Relaxed structures: Cr(110) on Ti-ended Ti3AlC2(0001) (312 MAX structure)

The metal film is strained to fit the substrate, and the learned potential PET-MAD placed it. DFT then relaxed the substrate's upper half and the film's two nearest planes, with the rest of the film rigid.

The substrate's slab alone (20 Al, 40 C and 60 Ti atoms), relaxed in r2SCAN+rVV10:
120
Lattice="4.5959 -2.6534 0 7.6598 13.2672 0 0 0 35.4142" pbc="T T F"
Al 0 0 5.5
Al 3.064 0 5.5
Al 1.532 2.653 5.5
Al 4.596 2.653 5.5
Al 3.064 5.307 5.5
Al 6.128 5.307 5.5
Al 4.596 7.96 5.5
Al 7.66 7.96 5.5
Al 6.128 10.614 5.5
Al 9.191 10.614 5.5
Ti 3.064 -1.769 7.735
Ti 1.532 0.884 7.735
Ti 4.596 0.884 7.735
Ti 3.064 3.538 7.735
Ti 6.128 3.538 7.735
Ti 4.596 6.191 7.735
Ti 7.66 6.191 7.735
Ti 6.128 8.845 7.735
Ti 9.192 8.845 7.735
Ti 7.66 11.498 7.735
C 1.532 -0.884 8.824
C 4.596 -0.884 8.824
C 3.064 1.769 8.824
C 6.128 1.769 8.824
C 4.596 4.423 8.824
C 7.66 4.422 8.824
C 6.128 7.076 8.824
C 9.192 7.076 8.824
C 7.66 9.729 8.824
C 10.724 9.729 8.824
Ti 0 0 10.103
Ti 3.064 0 10.103
Ti 1.532 2.653 10.103
Ti 4.596 2.653 10.103
Ti 3.064 5.307 10.103
Ti 6.128 5.307 10.103
Ti 4.596 7.96 10.103
Ti 7.66 7.96 10.103
Ti 6.128 10.614 10.103
Ti 9.192 10.614 10.103
C 3.064 -1.769 11.401
C 1.532 0.884 11.401
C 4.596 0.884 11.401
C 3.064 3.538 11.401
C 6.128 3.538 11.401
C 4.596 6.191 11.401
C 7.66 6.191 11.401
C 6.128 8.845 11.401
C 9.192 8.845 11.401
C 7.66 11.498 11.401
Ti 1.532 -0.884 12.473
Ti 4.596 -0.884 12.473
Ti 3.064 1.769 12.473
Ti 6.128 1.769 12.473
Ti 4.596 4.422 12.473
Ti 7.66 4.422 12.473
Ti 6.128 7.076 12.473
Ti 9.192 7.076 12.473
Ti 7.66 9.729 12.473
Ti 10.724 9.729 12.473
Al 0 0 14.757
Al 3.064 0 14.757
Al 1.532 2.653 14.757
Al 4.596 2.653 14.757
Al 3.064 5.307 14.757
Al 6.128 5.307 14.757
Al 4.596 7.96 14.757
Al 7.66 7.96 14.757
Al 6.128 10.614 14.757
Al 9.192 10.614 14.757
Ti 1.532 -0.884 17.043
Ti 4.595 -0.884 17.043
Ti 3.064 1.769 17.043
Ti 6.128 1.769 17.043
Ti 4.595 4.423 17.043
Ti 7.659 4.423 17.043
Ti 6.128 7.076 17.043
Ti 9.191 7.076 17.043
Ti 7.66 9.73 17.043
Ti 10.723 9.73 17.043
C 3.064 -1.769 18.118
C 1.532 0.885 18.118
C 4.596 0.885 18.118
C 3.064 3.538 18.118
C 6.128 3.538 18.118
C 4.596 6.192 18.118
C 7.66 6.192 18.118
C 6.128 8.845 18.118
C 9.192 8.845 18.118
C 7.66 11.499 18.118
Ti 0 0 19.396
Ti 3.064 0 19.396
Ti 1.532 2.654 19.396
Ti 4.596 2.654 19.396
Ti 3.064 5.307 19.396
Ti 6.128 5.307 19.396
Ti 4.596 7.961 19.396
Ti 7.66 7.961 19.396
Ti 6.128 10.614 19.396
Ti 9.192 10.614 19.396
C 1.532 -0.884 20.725
C 4.596 -0.884 20.725
C 3.064 1.769 20.725
C 6.128 1.769 20.725
C 4.596 4.422 20.725
C 7.66 4.422 20.725
C 6.128 7.076 20.725
C 9.192 7.076 20.725
C 7.66 9.729 20.725
C 10.724 9.729 20.725
Ti 3.064 -1.769 21.748
Ti 1.532 0.884 21.748
Ti 4.596 0.884 21.748
Ti 3.064 3.538 21.748
Ti 6.128 3.538 21.748
Ti 4.596 6.191 21.748
Ti 7.66 6.191 21.748
Ti 6.128 8.845 21.748
Ti 9.192 8.845 21.748
Ti 7.66 11.498 21.748

The strained film alone (48 Cr atoms), relaxed in r2SCAN+rVV10:
48
Lattice="4.5959 -2.6534 0 7.6598 13.2672 0 0 0 35.4142" pbc="T T F"
Cr 3.38 0.246 24.107
Cr 1.083 1.573 24.107
Cr 5.423 2.015 24.107
Cr 3.125 3.342 24.107
Cr 7.466 3.784 24.107
Cr 5.168 5.111 24.107
Cr 7.21 6.88 24.107
Cr 4.912 8.207 24.107
Cr 9.253 8.649 24.107
Cr 6.955 9.976 24.107
Cr 11.296 10.418 24.107
Cr 8.998 11.744 24.107
Cr 3.508 -1.301 26.148
Cr 1.21 0.026 26.148
Cr 5.55 0.468 26.148
Cr 3.252 1.795 26.148
Cr 5.295 3.564 26.148
Cr 2.997 4.891 26.148
Cr 7.338 5.333 26.148
Cr 5.04 6.659 26.148
Cr 9.38 7.102 26.148
Cr 7.082 8.428 26.148
Cr 9.125 10.197 26.148
Cr 6.827 11.524 26.148
Cr 3.38 0.247 28.204
Cr 1.082 1.574 28.204
Cr 5.423 2.016 28.204
Cr 3.125 3.343 28.204
Cr 7.465 3.785 28.204
Cr 5.167 5.112 28.204
Cr 7.21 6.881 28.204
Cr 4.912 8.207 28.204
Cr 9.253 8.65 28.204
Cr 6.955 9.976 28.204
Cr 11.295 10.419 28.204
Cr 8.997 11.745 28.204
Cr 3.508 -1.301 30.287
Cr 1.21 0.026 30.287
Cr 5.55 0.468 30.287
Cr 3.252 1.795 30.287
Cr 5.295 3.564 30.287
Cr 2.997 4.891 30.287
Cr 7.338 5.333 30.287
Cr 5.04 6.659 30.287
Cr 9.38 7.102 30.287
Cr 7.082 8.428 30.287
Cr 9.125 10.197 30.287
Cr 6.827 11.524 30.287
